Relaxed structures from a DFT study of an adlayer of atomic Mo on Mo/N-terminated β-Mo2N(001)

They can include metastable forms and reference structures, such as a clean host or a free molecule. Learned potentials proposed many of the starting structures, and made any amorphous part.

A slab (Mo84N36), relaxed in rev-vdW-DF2 with the first 72 atoms held:
120
Lattice="12.0037 0 0 -3.0009 9.0027 0 0 0 27.5" pbc="T T F"
Mo 1.511 1.5 6
Mo 7.512 1.5 6
Mo -1.49 4.501 6
Mo 4.511 4.501 6
Mo 1.51 7.502 6
Mo 7.512 7.502 6
N 0.01 0 6.094
N 6.012 0 6.094
N 3.011 3.001 6.094
N 9.013 3.001 6.094
N 0.01 6.002 6.094
N 6.012 6.002 6.094
Mo 4.511 1.5 6.189
Mo 10.513 1.5 6.189
Mo 1.511 4.501 6.189
Mo 7.512 4.501 6.189
Mo -1.49 7.502 6.189
Mo 4.511 7.502 6.189
Mo 3.011 0 7.997
Mo 9.013 0 7.997
Mo 0.01 3.001 7.997
Mo 6.012 3.001 7.997
Mo 3.011 6.002 7.997
Mo 9.013 6.002 7.997
N 1.511 1.5 8.091
N 7.512 1.5 8.091
N -1.49 4.501 8.091
N 4.511 4.501 8.091
N 1.51 7.502 8.091
N 7.512 7.502 8.091
Mo 0.01 0 8.185
Mo 6.012 0 8.185
Mo 3.011 3.001 8.185
Mo 9.013 3.001 8.185
Mo 0.01 6.002 8.185
Mo 6.012 6.002 8.185
Mo 4.511 1.5 9.993
Mo 10.513 1.5 9.993
Mo 1.511 4.501 9.993
Mo 7.512 4.501 9.993
Mo -1.49 7.502 9.993
Mo 4.511 7.502 9.993
N 3.011 0 10.088
N 9.013 0 10.088
N 0.01 3.001 10.088
N 6.012 3.001 10.088
N 3.011 6.002 10.088
N 9.013 6.002 10.088
Mo 1.511 1.5 10.182
Mo 7.512 1.5 10.182
Mo -1.49 4.501 10.182
Mo 4.511 4.501 10.182
Mo 1.51 7.502 10.182
Mo 7.512 7.502 10.182
Mo 0.01 0 11.99
Mo 6.012 0 11.99
Mo 3.011 3.001 11.99
Mo 9.013 3.001 11.99
Mo 0.01 6.002 11.99
Mo 6.012 6.002 11.99
N 4.511 1.5 12.084
N 10.513 1.5 12.084
N 1.511 4.501 12.084
N 7.512 4.501 12.084
N -1.49 7.502 12.084
N 4.511 7.502 12.084
Mo 3.011 0 12.179
Mo 9.013 0 12.179
Mo 0.01 3.001 12.179
Mo 6.012 3.001 12.179
Mo 3.011 6.002 12.179
Mo 9.013 6.002 12.179
Mo 1.502 1.513 13.899
Mo 7.516 1.501 13.897
Mo -1.497 4.502 13.888
Mo 4.516 4.509 13.884
Mo 1.521 7.498 13.906
Mo 7.516 7.493 13.918
N 0.011 0.006 14.102
N 3.009 3.007 14.108
N 9.023 2.998 14.068
N 0.012 6.007 14.102
N 6.01 6.007 14.073
N 3.015 9.001 14.102
Mo 4.517 1.514 14.151
Mo 10.523 1.497 14.182
Mo 1.52 4.512 14.175
Mo 7.519 4.502 14.157
Mo -1.505 7.489 14.161
Mo 4.512 7.514 14.192
N 1.511 1.521 16.033
N 7.527 1.465 16.024
Mo 5.975 2.963 16.027
N -1.493 4.508 16.009
N 4.5 4.5 16.01
N 1.517 7.489 16.041
N 7.496 7.535 16.038
Mo 9.056 6.042 16.092
Mo -0.003 8.998 16.121
Mo 9.051 2.926 16.173
Mo -0.01 3.012 16.183
Mo 3.021 5.987 16.226
Mo 5.948 6.054 16.182
Mo 6.015 0.018 16.258
Mo 3.02 3.017 16.269
Mo -0.011 5.999 16.256
Mo -2.987 8.979 16.253
Mo 5.997 8.983 16.323
Mo 1.517 4.54 17.746
Mo 4.391 1.35 17.78
Mo 10.694 1.617 17.816
Mo 4.459 7.523 17.782
Mo -1.369 7.663 17.787
Mo 1.464 1.476 18.046
Mo 7.305 1.983 18.006
Mo 4.995 4.352 18.003
Mo 10.131 4.429 18.015
Mo 7.54 4.502 17.985
Mo 7.587 7.027 18.023
Mo 1.478 7.528 18.048

A slab (Mo84N36), relaxed in rev-vdW-DF2 with the first 72 atoms held:
120
Lattice="12.0037 0 0 -3.0009 9.0027 0 0 0 27.5" pbc="T T F"
Mo 1.511 1.5 6
Mo 7.512 1.5 6
Mo -1.49 4.501 6
Mo 4.511 4.501 6
Mo 1.51 7.502 6
Mo 7.512 7.502 6
N 0.01 0 6.094
N 6.012 0 6.094
N 3.011 3.001 6.094
N 9.013 3.001 6.094
N 0.01 6.002 6.094
N 6.012 6.002 6.094
Mo 4.511 1.5 6.189
Mo 10.513 1.5 6.189
Mo 1.511 4.501 6.189
Mo 7.512 4.501 6.189
Mo -1.49 7.502 6.189
Mo 4.511 7.502 6.189
Mo 3.011 0 7.997
Mo 9.013 0 7.997
Mo 0.01 3.001 7.997
Mo 6.012 3.001 7.997
Mo 3.011 6.002 7.997
Mo 9.013 6.002 7.997
N 1.511 1.5 8.091
N 7.512 1.5 8.091
N -1.49 4.501 8.091
N 4.511 4.501 8.091
N 1.51 7.502 8.091
N 7.512 7.502 8.091
Mo 0.01 0 8.185
Mo 6.012 0 8.185
Mo 3.011 3.001 8.185
Mo 9.013 3.001 8.185
Mo 0.01 6.002 8.185
Mo 6.012 6.002 8.185
Mo 4.511 1.5 9.993
Mo 10.513 1.5 9.993
Mo 1.511 4.501 9.993
Mo 7.512 4.501 9.993
Mo -1.49 7.502 9.993
Mo 4.511 7.502 9.993
N 3.011 0 10.088
N 9.013 0 10.088
N 0.01 3.001 10.088
N 6.012 3.001 10.088
N 3.011 6.002 10.088
N 9.013 6.002 10.088
Mo 1.511 1.5 10.182
Mo 7.512 1.5 10.182
Mo -1.49 4.501 10.182
Mo 4.511 4.501 10.182
Mo 1.51 7.502 10.182
Mo 7.512 7.502 10.182
Mo 0.01 0 11.99
Mo 6.012 0 11.99
Mo 3.011 3.001 11.99
Mo 9.013 3.001 11.99
Mo 0.01 6.002 11.99
Mo 6.012 6.002 11.99
N 4.511 1.5 12.084
N 10.513 1.5 12.084
N 1.511 4.501 12.084
N 7.512 4.501 12.084
N -1.49 7.502 12.084
N 4.511 7.502 12.084
Mo 3.011 0 12.178
Mo 9.013 0 12.178
Mo 0.01 3.001 12.178
Mo 6.012 3.001 12.178
Mo 3.011 6.002 12.178
Mo 9.013 6.002 12.178
Mo 1.518 1.492 13.919
Mo 7.503 1.516 13.919
Mo -1.499 4.513 13.94
Mo 4.519 4.498 13.897
Mo 1.518 7.497 13.895
N 3.012 2.998 14.067
N 9.013 3.001 14.089
N 0.012 6.007 14.092
N 6.032 6.012 14.055
N -2.99 8.989 14.098
N 3.012 8.998 14.076
Mo 4.518 1.503 14.166
Mo 10.486 1.457 14.188
Mo 1.503 4.498 14.164
Mo 7.533 4.532 14.198
Mo -1.536 7.455 14.178
Mo 4.541 7.52 14.173
Mo 7.555 7.476 14.244
Mo -0.012 3.008 15.998
Mo 6.004 2.989 16.024
N 4.502 4.489 16.008
N 1.517 7.514 16.017
Mo 9.005 0.004 16.06
N 1.485 1.498 16.051
N 7.534 1.497 16.078
N 10.475 4.556 16.093
Mo 3.056 6.022 16.069
Mo 5.998 6.009 16.149
Mo 3.005 3.001 16.186
Mo 9.026 3.015 16.216
Mo -0.027 6.063 16.235
Mo 9.043 6.068 16.237
Mo -2.974 8.993 16.198
Mo -0.015 9 16.15
Mo 3.065 8.978 16.203
Mo 1.515 4.525 17.743
N 8.905 7.503 17.713
Mo 4.563 1.423 17.757
Mo 10.6 1.648 17.817
Mo 7.338 4.374 17.793
Mo 4.195 7.221 17.916
Mo -1.13 7.7 17.912
Mo 6.971 7.659 17.85
Mo 1.23 1.846 18.037
Mo 4.74 4.359 18.019
Mo 1.633 7.529 18.037
Mo 7.21 1.795 18.062
Mo -1.101 4.199 18.061

A slab (Mo84N36), relaxed in rev-vdW-DF2 with the first 72 atoms held:
120
Lattice="12.0037 0 0 -3.0009 9.0027 0 0 0 27.5" pbc="T T F"
Mo 1.511 1.5 6
Mo 7.512 1.5 6
Mo -1.49 4.501 6
Mo 4.511 4.501 6
Mo 1.51 7.502 6
Mo 7.512 7.502 6
N 0.01 0 6.094
N 6.012 0 6.094
N 3.011 3.001 6.094
N 9.013 3.001 6.094
N 0.01 6.002 6.094
N 6.012 6.002 6.094
Mo 4.511 1.5 6.189
Mo 10.513 1.5 6.189
Mo 1.511 4.501 6.189
Mo 7.512 4.501 6.189
Mo -1.49 7.502 6.189
Mo 4.511 7.502 6.189
Mo 3.011 0 7.997
Mo 9.013 0 7.997
Mo 0.01 3.001 7.997
Mo 6.012 3.001 7.997
Mo 3.011 6.002 7.997
Mo 9.013 6.002 7.997
N 1.511 1.5 8.091
N 7.512 1.5 8.091
N -1.49 4.501 8.091
N 4.511 4.501 8.091
N 1.51 7.502 8.091
N 7.512 7.502 8.091
Mo 0.01 0 8.185
Mo 6.012 0 8.185
Mo 3.011 3.001 8.185
Mo 9.013 3.001 8.185
Mo 0.01 6.002 8.185
Mo 6.012 6.002 8.185
Mo 4.511 1.5 9.993
Mo 10.513 1.5 9.993
Mo 1.511 4.501 9.993
Mo 7.512 4.501 9.993
Mo -1.49 7.502 9.993
Mo 4.511 7.502 9.993
N 3.011 0 10.088
N 9.013 0 10.088
N 0.01 3.001 10.088
N 6.012 3.001 10.088
N 3.011 6.002 10.088
N 9.013 6.002 10.088
Mo 1.511 1.5 10.182
Mo 7.512 1.5 10.182
Mo -1.49 4.501 10.182
Mo 4.511 4.501 10.182
Mo 1.51 7.502 10.182
Mo 7.512 7.502 10.182
Mo 0.01 0 11.99
Mo 6.012 0 11.99
Mo 3.011 3.001 11.99
Mo 9.013 3.001 11.99
Mo 0.01 6.002 11.99
Mo 6.012 6.002 11.99
N 4.511 1.5 12.084
N 10.513 1.5 12.084
N 1.511 4.501 12.084
N 7.512 4.501 12.084
N -1.49 7.502 12.084
N 4.511 7.502 12.084
Mo 3.011 0 12.178
Mo 9.013 0 12.178
Mo 0.01 3.001 12.178
Mo 6.012 3.001 12.178
Mo 3.011 6.002 12.178
Mo 9.013 6.002 12.178
Mo 1.517 1.498 13.879
Mo -1.491 4.502 13.89
Mo 7.506 7.505 13.879
Mo 7.493 1.517 13.96
Mo 1.529 7.486 13.96
N 0.01 0 14.1
N 6.012 0 14.08
N 3.002 3.008 14.081
N 9.025 3.001 14.084
N -0.002 6.001 14.084
N 6.021 5.994 14.081
Mo 4.536 1.544 14.188
Mo 10.501 1.474 14.16
Mo 4.511 4.501 14.186
Mo 7.478 4.45 14.188
Mo 1.545 4.551 14.188
Mo -1.477 7.528 14.16
Mo 4.487 7.458 14.188
N 1.508 1.496 15.988
N -1.49 4.501 15.999
N 7.516 7.506 15.988
Mo 9.04 0.001 16.051
N 7.508 1.516 16.08
Mo 0.077 3.021 16.144
Mo 8.947 5.981 16.142
N 1.515 7.485 16.081
Mo -0.017 9.001 16.051
Mo 6.012 -0.001 16.186
Mo 6.05 3.024 16.164
Mo 8.948 3.044 16.213
Mo 3.051 3.099 16.161
Mo 5.973 5.902 16.161
Mo 0.076 5.957 16.213
Mo 2.973 5.978 16.165
Mo 0.011 0 16.251
N 4.512 4.501 16.4
Mo 4.503 1.401 17.78
Mo 1.227 4.319 17.845
Mo 7.797 4.683 17.844
Mo 4.521 7.602 17.781
Mo 10.52 1.581 17.85
Mo -1.499 7.42 17.85
Mo 1.682 1.374 18.017
Mo -1.49 4.501 18.006
Mo 7.343 7.627 18.017
Mo 7.739 1.098 18.054
Mo 1.283 7.906 18.054
Mo 0.011 0 19.266

A slab (Mo86N36), relaxed in rev-vdW-DF2 with the first 72 atoms held:
122
Lattice="12.0037 0 0 -3.0009 9.0027 0 0 0 27.5" pbc="T T F"
Mo 1.511 1.5 6
Mo 7.512 1.5 6
Mo -1.49 4.501 6
Mo 4.511 4.501 6
Mo 1.51 7.502 6
Mo 7.512 7.502 6
N 0.01 0 6.094
N 6.012 0 6.094
N 3.011 3.001 6.094
N 9.013 3.001 6.094
N 0.01 6.002 6.094
N 6.012 6.002 6.094
Mo 4.511 1.5 6.189
Mo 10.513 1.5 6.189
Mo 1.511 4.501 6.189
Mo 7.512 4.501 6.189
Mo -1.49 7.502 6.189
Mo 4.511 7.502 6.189
Mo 3.011 0 7.997
Mo 9.013 0 7.997
Mo 0.01 3.001 7.997
Mo 6.012 3.001 7.997
Mo 3.011 6.002 7.997
Mo 9.013 6.002 7.997
N 1.511 1.5 8.091
N 7.512 1.5 8.091
N -1.49 4.501 8.091
N 4.511 4.501 8.091
N 1.51 7.502 8.091
N 7.512 7.502 8.091
Mo 0.01 0 8.185
Mo 6.012 0 8.185
Mo 3.011 3.001 8.185
Mo 9.013 3.001 8.185
Mo 0.01 6.002 8.185
Mo 6.012 6.002 8.185
Mo 4.511 1.5 9.993
Mo 10.513 1.5 9.993
Mo 1.511 4.501 9.993
Mo 7.512 4.501 9.993
Mo -1.49 7.502 9.993
Mo 4.511 7.502 9.993
N 3.011 0 10.088
N 9.013 0 10.088
N 0.01 3.001 10.088
N 6.012 3.001 10.088
N 3.011 6.002 10.088
N 9.013 6.002 10.088
Mo 1.511 1.5 10.182
Mo 7.512 1.5 10.182
Mo -1.49 4.501 10.182
Mo 4.511 4.501 10.182
Mo 1.51 7.502 10.182
Mo 7.512 7.502 10.182
Mo 0.01 0 11.99
Mo 6.012 0 11.99
Mo 3.011 3.001 11.99
Mo 9.013 3.001 11.99
Mo 0.01 6.002 11.99
Mo 6.012 6.002 11.99
N 4.511 1.5 12.084
N 10.513 1.5 12.084
N 1.511 4.501 12.084
N 7.512 4.501 12.084
N -1.49 7.502 12.084
N 4.511 7.502 12.084
Mo 3.011 0 12.178
Mo 9.013 0 12.178
Mo 0.01 3.001 12.178
Mo 6.012 3.001 12.178
Mo 3.011 6.002 12.178
Mo 9.013 6.002 12.178
Mo 1.524 1.491 13.902
Mo 7.496 1.512 13.918
Mo -1.488 4.505 13.889
Mo 4.5 4.52 13.932
Mo 1.524 7.5 13.915
Mo 7.503 7.515 13.905
N 0.012 0 14.077
N 6.009 0.008 14.063
N 3.004 3.017 14.075
N 9.018 3.005 14.104
N 0.013 6.001 14.12
N 6.014 6.008 14.083
Mo 4.498 1.509 14.181
Mo 10.515 1.503 14.177
Mo 1.524 4.535 14.184
Mo 7.514 4.493 14.178
Mo -1.47 7.502 14.182
Mo 4.524 7.502 14.173
N 1.494 1.509 16.014
N 7.524 1.497 16.039
N -1.486 4.495 16.01
N 1.496 7.479 16.045
N 7.508 7.516 16.033
Mo -0.025 8.98 16.012
Mo 6.021 2.999 16.069
N 4.484 4.533 16.054
Mo 9.008 5.974 16.066
Mo 9.026 0.001 16.2
Mo 11.965 0.03 16.206
Mo -0.022 2.962 16.164
Mo 2.963 3.042 16.19
Mo 6.006 5.984 16.205
Mo 3.072 8.936 16.155
Mo 9.018 2.937 16.262
Mo 0.052 5.972 16.292
Mo 2.968 5.997 16.314
Mo 7.565 4.618 17.747
Mo 4.549 1.647 17.835
Mo -1.642 7.54 17.834
Mo 10.662 1.7 17.85
Mo 4.735 7.658 17.895
Mo 1.716 1.176 18.012
Mo 7.14 1.354 18.04
Mo 1.435 4.279 18.039
Mo 10.418 4.537 18.034
Mo 4.593 4.31 18.071
Mo 7.588 7.293 18.055
Mo 1.425 7.932 18.067
Mo 2.967 6.03 18.995
Mo 0.06 6.106 19.198

A slab (Mo86N36), relaxed in rev-vdW-DF2 with the first 72 atoms held:
122
Lattice="12.0037 0 0 -3.0009 9.0027 0 0 0 27.5" pbc="T T F"
Mo 1.511 1.5 6
Mo 7.512 1.5 6
Mo -1.49 4.501 6
Mo 4.511 4.501 6
Mo 1.51 7.502 6
Mo 7.512 7.502 6
N 0.01 0 6.094
N 6.012 0 6.094
N 3.011 3.001 6.094
N 9.013 3.001 6.094
N 0.01 6.002 6.094
N 6.012 6.002 6.094
Mo 4.511 1.5 6.189
Mo 10.513 1.5 6.189
Mo 1.511 4.501 6.189
Mo 7.512 4.501 6.189
Mo -1.49 7.502 6.189
Mo 4.511 7.502 6.189
Mo 3.011 0 7.997
Mo 9.013 0 7.997
Mo 0.01 3.001 7.997
Mo 6.012 3.001 7.997
Mo 3.011 6.002 7.997
Mo 9.013 6.002 7.997
N 1.511 1.5 8.091
N 7.512 1.5 8.091
N -1.49 4.501 8.091
N 4.511 4.501 8.091
N 1.51 7.502 8.091
N 7.512 7.502 8.091
Mo 0.01 0 8.185
Mo 6.012 0 8.185
Mo 3.011 3.001 8.185
Mo 9.013 3.001 8.185
Mo 0.01 6.002 8.185
Mo 6.012 6.002 8.185
Mo 4.511 1.5 9.993
Mo 10.513 1.5 9.993
Mo 1.511 4.501 9.993
Mo 7.512 4.501 9.993
Mo -1.49 7.502 9.993
Mo 4.511 7.502 9.993
N 3.011 0 10.088
N 9.013 0 10.088
N 0.01 3.001 10.088
N 6.012 3.001 10.088
N 3.011 6.002 10.088
N 9.013 6.002 10.088
Mo 1.511 1.5 10.182
Mo 7.512 1.5 10.182
Mo -1.49 4.501 10.182
Mo 4.511 4.501 10.182
Mo 1.51 7.502 10.182
Mo 7.512 7.502 10.182
Mo 0.01 0 11.99
Mo 6.012 0 11.99
Mo 3.011 3.001 11.99
Mo 9.013 3.001 11.99
Mo 0.01 6.002 11.99
Mo 6.012 6.002 11.99
N 4.511 1.5 12.084
N 10.513 1.5 12.084
N 1.511 4.501 12.084
N 7.512 4.501 12.084
N -1.49 7.502 12.084
N 4.511 7.502 12.084
Mo 3.011 0 12.178
Mo 9.013 0 12.178
Mo 0.01 3.001 12.178
Mo 6.012 3.001 12.178
Mo 3.011 6.002 12.178
Mo 9.013 6.002 12.178
Mo 1.514 1.497 13.905
Mo 7.498 1.51 13.921
Mo -1.486 4.506 13.883
Mo 4.499 4.524 13.922
Mo 1.515 7.509 13.919
Mo 7.507 7.508 13.906
N 6.014 0.003 14.068
N 3.011 3.008 14.073
N 9.023 2.998 14.102
N 0.02 5.995 14.121
N 6.02 6.002 14.086
N -2.981 8.998 14.067
Mo 4.5 1.501 14.187
Mo 10.517 1.502 14.172
Mo 1.534 4.525 14.183
Mo 7.527 4.493 14.184
Mo -1.459 7.497 14.187
Mo 4.529 7.495 14.17
N 1.503 1.494 16.02
N 7.536 1.485 16.047
N -1.477 4.5 16.003
N 4.495 4.512 16.043
N 1.515 7.471 16.036
N 7.503 7.505 16.037
Mo -0.026 2.963 16.135
Mo 6.017 2.99 16.081
Mo 9.03 5.984 16.06
Mo -0.02 8.986 16.063
Mo 11.949 0.02 16.184
Mo 2.984 3.022 16.196
Mo 5.999 5.996 16.21
Mo 3.087 8.919 16.166
Mo 6.027 8.995 16.232
Mo 9.022 2.935 16.257
Mo 0.092 5.947 16.288
Mo 2.989 5.98 16.287
Mo 4.555 1.554 17.731
Mo 7.555 4.566 17.723
Mo -1.587 7.575 17.819
Mo 10.742 1.691 17.864
Mo 4.713 7.632 17.897
Mo 1.502 1.279 18.036
Mo 7.138 1.424 18.044
Mo 1.454 4.254 18.033
Mo 10.423 4.553 18.033
Mo 4.603 4.358 18.067
Mo 7.656 7.251 18.052
Mo 1.489 7.763 18.071
Mo 3.006 5.976 19.088
Mo 0.02 6.076 19.233

A slab (Mo86N36), relaxed in rev-vdW-DF2 with the first 72 atoms held:
122
Lattice="12.0037 0 0 -3.0009 9.0027 0 0 0 27.5" pbc="T T F"
Mo 1.511 1.5 6
Mo 7.512 1.5 6
Mo -1.49 4.501 6
Mo 4.511 4.501 6
Mo 1.51 7.502 6
Mo 7.512 7.502 6
N 0.01 0 6.094
N 6.012 0 6.094
N 3.011 3.001 6.094
N 9.013 3.001 6.094
N 0.01 6.002 6.094
N 6.012 6.002 6.094
Mo 4.511 1.5 6.189
Mo 10.513 1.5 6.189
Mo 1.511 4.501 6.189
Mo 7.512 4.501 6.189
Mo -1.49 7.502 6.189
Mo 4.511 7.502 6.189
Mo 3.011 0 7.997
Mo 9.013 0 7.997
Mo 0.01 3.001 7.997
Mo 6.012 3.001 7.997
Mo 3.011 6.002 7.997
Mo 9.013 6.002 7.997
N 1.511 1.5 8.091
N 7.512 1.5 8.091
N -1.49 4.501 8.091
N 4.511 4.501 8.091
N 1.51 7.502 8.091
N 7.512 7.502 8.091
Mo 0.01 0 8.185
Mo 6.012 0 8.185
Mo 3.011 3.001 8.185
Mo 9.013 3.001 8.185
Mo 0.01 6.002 8.185
Mo 6.012 6.002 8.185
Mo 4.511 1.5 9.993
Mo 10.513 1.5 9.993
Mo 1.511 4.501 9.993
Mo 7.512 4.501 9.993
Mo -1.49 7.502 9.993
Mo 4.511 7.502 9.993
N 3.011 0 10.088
N 9.013 0 10.088
N 0.01 3.001 10.088
N 6.012 3.001 10.088
N 3.011 6.002 10.088
N 9.013 6.002 10.088
Mo 1.511 1.5 10.182
Mo 7.512 1.5 10.182
Mo -1.49 4.501 10.182
Mo 4.511 4.501 10.182
Mo 1.51 7.502 10.182
Mo 7.512 7.502 10.182
Mo 0.01 0 11.99
Mo 6.012 0 11.99
Mo 3.011 3.001 11.99
Mo 9.013 3.001 11.99
Mo 0.01 6.002 11.99
Mo 6.012 6.002 11.99
N 4.511 1.5 12.084
N 10.513 1.5 12.084
N 1.511 4.501 12.084
N 7.512 4.501 12.084
N -1.49 7.502 12.084
N 4.511 7.502 12.084
Mo 3.011 0 12.178
Mo 9.013 0 12.178
Mo 0.01 3.001 12.178
Mo 6.012 3.001 12.178
Mo 3.011 6.002 12.178
Mo 9.013 6.002 12.178
Mo 1.528 1.488 13.925
Mo 7.495 1.518 13.888
Mo -1.485 4.499 13.897
Mo 4.491 4.516 13.939
Mo 1.523 7.489 13.915
Mo 7.511 7.506 13.896
N 6.008 0.007 14.057
N 2.997 3.011 14.069
N 9.012 3.002 14.111
N 0.003 6 14.119
N 6.009 6.005 14.084
N -2.997 8.999 14.097
Mo 4.503 1.504 14.178
Mo 10.517 1.511 14.172
Mo 1.516 4.531 14.194
Mo 7.515 4.495 14.178
Mo -1.486 7.507 14.173
Mo 4.489 7.474 14.171
N 1.478 1.53 16.049
N 7.519 1.515 16
N -1.488 4.471 16.005
N 7.532 7.505 16.019
Mo -0.019 8.985 16.007
Mo 9.047 0.012 16.09
Mo 6.053 3.034 16.064
N 4.494 4.54 16.051
Mo 8.993 5.957 16.128
N 1.482 7.492 16.051
Mo 3.089 8.946 16.149
Mo 11.964 0.096 16.231
Mo 2.968 3.054 16.173
Mo 2.954 5.995 16.249
Mo 6.026 5.974 16.221
Mo -0.005 2.989 16.279
Mo 9.016 2.982 16.277
Mo 0.028 5.99 16.278
Mo 7.485 4.581 17.74
Mo 4.614 1.623 17.834
Mo 10.2 1.312 17.854
Mo -1.629 7.541 17.856
Mo 4.697 7.63 17.878
Mo 2.009 1.268 18.014
Mo 7.337 1.333 18.017
Mo 1.456 4.356 17.97
Mo -1.427 4.678 18.048
Mo 7.609 7.482 18.04
Mo 4.497 4.317 18.073
Mo 1.442 7.934 18.065
Mo 3.007 6.085 19.055
Mo 0.022 6.214 19.288

A slab (Mo86N36), relaxed in rev-vdW-DF2 with the first 72 atoms held:
122
Lattice="12.0037 0 0 -3.0009 9.0027 0 0 0 27.5" pbc="T T F"
Mo 1.511 1.5 6
Mo 7.512 1.5 6
Mo -1.49 4.501 6
Mo 4.511 4.501 6
Mo 1.51 7.502 6
Mo 7.512 7.502 6
N 0.01 0 6.094
N 6.012 0 6.094
N 3.011 3.001 6.094
N 9.013 3.001 6.094
N 0.01 6.002 6.094
N 6.012 6.002 6.094
Mo 4.511 1.5 6.189
Mo 10.513 1.5 6.189
Mo 1.511 4.501 6.189
Mo 7.512 4.501 6.189
Mo -1.49 7.502 6.189
Mo 4.511 7.502 6.189
Mo 3.011 0 7.997
Mo 9.013 0 7.997
Mo 0.01 3.001 7.997
Mo 6.012 3.001 7.997
Mo 3.011 6.002 7.997
Mo 9.013 6.002 7.997
N 1.511 1.5 8.091
N 7.512 1.5 8.091
N -1.49 4.501 8.091
N 4.511 4.501 8.091
N 1.51 7.502 8.091
N 7.512 7.502 8.091
Mo 0.01 0 8.185
Mo 6.012 0 8.185
Mo 3.011 3.001 8.185
Mo 9.013 3.001 8.185
Mo 0.01 6.002 8.185
Mo 6.012 6.002 8.185
Mo 4.511 1.5 9.993
Mo 10.513 1.5 9.993
Mo 1.511 4.501 9.993
Mo 7.512 4.501 9.993
Mo -1.49 7.502 9.993
Mo 4.511 7.502 9.993
N 3.011 0 10.088
N 9.013 0 10.088
N 0.01 3.001 10.088
N 6.012 3.001 10.088
N 3.011 6.002 10.088
N 9.013 6.002 10.088
Mo 1.511 1.5 10.182
Mo 7.512 1.5 10.182
Mo -1.49 4.501 10.182
Mo 4.511 4.501 10.182
Mo 1.51 7.502 10.182
Mo 7.512 7.502 10.182
Mo 0.01 0 11.99
Mo 6.012 0 11.99
Mo 3.011 3.001 11.99
Mo 9.013 3.001 11.99
Mo 0.01 6.002 11.99
Mo 6.012 6.002 11.99
N 4.511 1.5 12.084
N 10.513 1.5 12.084
N 1.511 4.501 12.084
N 7.512 4.501 12.084
N -1.49 7.502 12.084
N 4.511 7.502 12.084
Mo 3.011 0 12.178
Mo 9.013 0 12.178
Mo 0.01 3.001 12.178
Mo 6.012 3.001 12.178
Mo 3.011 6.002 12.178
Mo 9.013 6.002 12.178
Mo 1.526 1.489 13.907
Mo 7.496 1.513 13.906
Mo -1.487 4.502 13.891
Mo 4.496 4.518 13.936
Mo 1.528 7.491 13.911
Mo 7.502 7.515 13.903
N 6.007 0.009 14.058
N 2.998 3.016 14.077
N 9.014 3.004 14.106
N 0.009 6 14.119
N 6.008 6.01 14.079
N -2.993 9.001 14.086
Mo 4.503 1.513 14.178
Mo 10.515 1.504 14.18
Mo 1.52 4.534 14.191
Mo 7.51 4.493 14.17
Mo -1.478 7.5 14.171
Mo 4.514 7.496 14.174
N 1.484 1.518 16.023
N 7.524 1.506 16.024
N -1.488 4.484 16.008
N 1.488 7.484 16.043
N 7.517 7.519 16.033
Mo -0.02 8.983 16
Mo 6.029 3.009 16.075
N 4.486 4.537 16.053
Mo 8.999 5.974 16.081
Mo 3.069 8.947 16.149
Mo 9.036 0.01 16.17
Mo 11.976 0.046 16.221
Mo -0.022 2.962 16.216
Mo 2.963 3.047 16.19
Mo 6.016 5.978 16.205
Mo 9.012 2.957 16.27
Mo 0.031 5.984 16.288
Mo 2.959 6 16.284
Mo 10.487 1.596 17.812
Mo 7.548 4.638 17.753
Mo 4.576 1.657 17.853
Mo -1.649 7.518 17.851
Mo 4.722 7.64 17.884
Mo 1.872 1.17 18.002
Mo 7.201 1.31 18.03
Mo 1.432 4.321 18.004
Mo 10.466 4.596 18.035
Mo 4.553 4.322 18.072
Mo 7.58 7.345 18.056
Mo 1.416 7.95 18.063
Mo 2.968 6.06 19.006
Mo 0.049 6.158 19.24
